Relaxed structures from a DFT study of Rh (Fm-3m); in compression along [100]

They can include metastable forms, forms that only their symmetry keeps from distorting, and reference structures, such as a clean host or a free molecule. Many lattices were held, and may come from another functional.

The crystal (Rh), relaxed in r2SCAN with its compressive strain held at 0.8% and its other strains free:
{"group": "I4/mmm", "cell": {"a": 2.694, "c": 3.77}, "sites": [["Rh", "2a", 0, 0, 0]]}

The crystal (Rh), relaxed in r2SCAN with its compressive strain held at 2% and its other strains free:
{"group": "I4/mmm", "cell": {"a": 2.704, "c": 3.724}, "sites": [["Rh", "2a", 0, 0, 0]]}

The crystal (Rh), relaxed in r2SCAN with its compressive strain held at 4% and its other strains free:
{"group": "I4/mmm", "cell": {"a": 2.724, "c": 3.648}, "sites": [["Rh", "2a", 0, 0, 0]]}

The crystal (Rh), relaxed in r2SCAN with its compressive strain held at 6% and its other strains free:
{"group": "I4/mmm", "cell": {"a": 2.746, "c": 3.572}, "sites": [["Rh", "2a", 0, 0, 0]]}

The crystal (Rh), relaxed in r2SCAN with its compressive strain held at 8% and its other strains free:
{"group": "I4/mmm", "cell": {"a": 2.771, "c": 3.496}, "sites": [["Rh", "2a", 0, 0, 0]]}

The crystal (Rh), relaxed in r2SCAN with its compressive strain held at 10% and its other strains free:
{"group": "I4/mmm", "cell": {"a": 2.799, "c": 3.42}, "sites": [["Rh", "2a", 0, 0, 0]]}

The crystal (Rh), relaxed in r2SCAN with its compressive strain held at 14% and its other strains free:
{"group": "I4/mmm", "cell": {"a": 2.874, "c": 3.268}, "sites": [["Rh", "2a", 0, 0, 0]]}

The crystal (Rh), relaxed in r2SCAN with its compressive strain held at 13% and its other strains free:
{"group": "I4/mmm", "cell": {"a": 2.852, "c": 3.306}, "sites": [["Rh", "2a", 0, 0, 0]]}

The crystal (Rh), relaxed in r2SCAN with its compressive strain held at 12% and its other strains free:
{"group": "I4/mmm", "cell": {"a": 2.833, "c": 3.344}, "sites": [["Rh", "2a", 0, 0, 0]]}

The crystal (Rh), relaxed in PBEsol with its compressive strain held at 0.8% and its other strains free:
{"group": "I4/mmm", "cell": {"a": 2.68, "c": 3.75}, "sites": [["Rh", "2a", 0, 0, 0]]}

The crystal (Rh), relaxed in PBEsol with its compressive strain held at 2% and its other strains free:
{"group": "I4/mmm", "cell": {"a": 2.69, "c": 3.705}, "sites": [["Rh", "2a", 0, 0, 0]]}

The crystal (Rh), relaxed in PBEsol with its compressive strain held at 4% and its other strains free:
{"group": "I4/mmm", "cell": {"a": 2.709, "c": 3.629}, "sites": [["Rh", "2a", 0, 0, 0]]}

The crystal (Rh), relaxed in PBEsol with its compressive strain held at 6% and its other strains free:
{"group": "I4/mmm", "cell": {"a": 2.731, "c": 3.553}, "sites": [["Rh", "2a", 0, 0, 0]]}

The crystal (Rh), relaxed in PBEsol with its compressive strain held at 8% and its other strains free:
{"group": "I4/mmm", "cell": {"a": 2.756, "c": 3.478}, "sites": [["Rh", "2a", 0, 0, 0]]}

The crystal (Rh), relaxed in PBEsol with its compressive strain held at 10% and its other strains free:
{"group": "I4/mmm", "cell": {"a": 2.784, "c": 3.402}, "sites": [["Rh", "2a", 0, 0, 0]]}

The crystal (Rh), relaxed in PBEsol with its compressive strain held at 14% and its other strains free:
{"group": "I4/mmm", "cell": {"a": 2.857, "c": 3.251}, "sites": [["Rh", "2a", 0, 0, 0]]}

The crystal (Rh), relaxed in PBEsol with its compressive strain held at 12% and its other strains free:
{"group": "I4/mmm", "cell": {"a": 2.817, "c": 3.327}, "sites": [["Rh", "2a", 0, 0, 0]]}

The crystal (Rh), relaxed in RPBE with its compressive strain held at 0.8% and its other strains free:
{"group": "I4/mmm", "cell": {"a": 2.731, "c": 3.823}, "sites": [["Rh", "2a", 0, 0, 0]]}

The crystal (Rh), relaxed in RPBE with its compressive strain held at 2% and its other strains free:
{"group": "I4/mmm", "cell": {"a": 2.742, "c": 3.776}, "sites": [["Rh", "2a", 0, 0, 0]]}

The crystal (Rh), relaxed in RPBE with its compressive strain held at 4% and its other strains free:
{"group": "I4/mmm", "cell": {"a": 2.761, "c": 3.699}, "sites": [["Rh", "2a", 0, 0, 0]]}

The crystal (Rh), relaxed in RPBE with its compressive strain held at 6% and its other strains free:
{"group": "I4/mmm", "cell": {"a": 2.783, "c": 3.622}, "sites": [["Rh", "2a", 0, 0, 0]]}

The crystal (Rh), relaxed in RPBE with its compressive strain held at 8% and its other strains free:
{"group": "I4/mmm", "cell": {"a": 2.808, "c": 3.545}, "sites": [["Rh", "2a", 0, 0, 0]]}

The crystal (Rh), relaxed in RPBE with its compressive strain held at 10% and its other strains free:
{"group": "I4/mmm", "cell": {"a": 2.837, "c": 3.468}, "sites": [["Rh", "2a", 0, 0, 0]]}

The crystal (Rh), relaxed in RPBE with its compressive strain held at 14% and its other strains free:
{"group": "I4/mmm", "cell": {"a": 2.914, "c": 3.314}, "sites": [["Rh", "2a", 0, 0, 0]]}

The crystal (Rh), relaxed in RPBE with its compressive strain held at 13% and its other strains free:
{"group": "I4/mmm", "cell": {"a": 2.892, "c": 3.352}, "sites": [["Rh", "2a", 0, 0, 0]]}

The crystal (Rh), relaxed in RPBE with its compressive strain held at 12% and its other strains free:
{"group": "I4/mmm", "cell": {"a": 2.872, "c": 3.391}, "sites": [["Rh", "2a", 0, 0, 0]]}

The crystal (Rh), relaxed in RPBE with its compressive strain held at 13.5% and its other strains free:
{"group": "I4/mmm", "cell": {"a": 2.903, "c": 3.333}, "sites": [["Rh", "2a", 0, 0, 0]]}

The crystal (Rh), relaxed in RPBE with its compressive strain held at 12.51% and its other strains free:
{"group": "I4/mmm", "cell": {"a": 2.882, "c": 3.371}, "sites": [["Rh", "2a", 0, 0, 0]]}
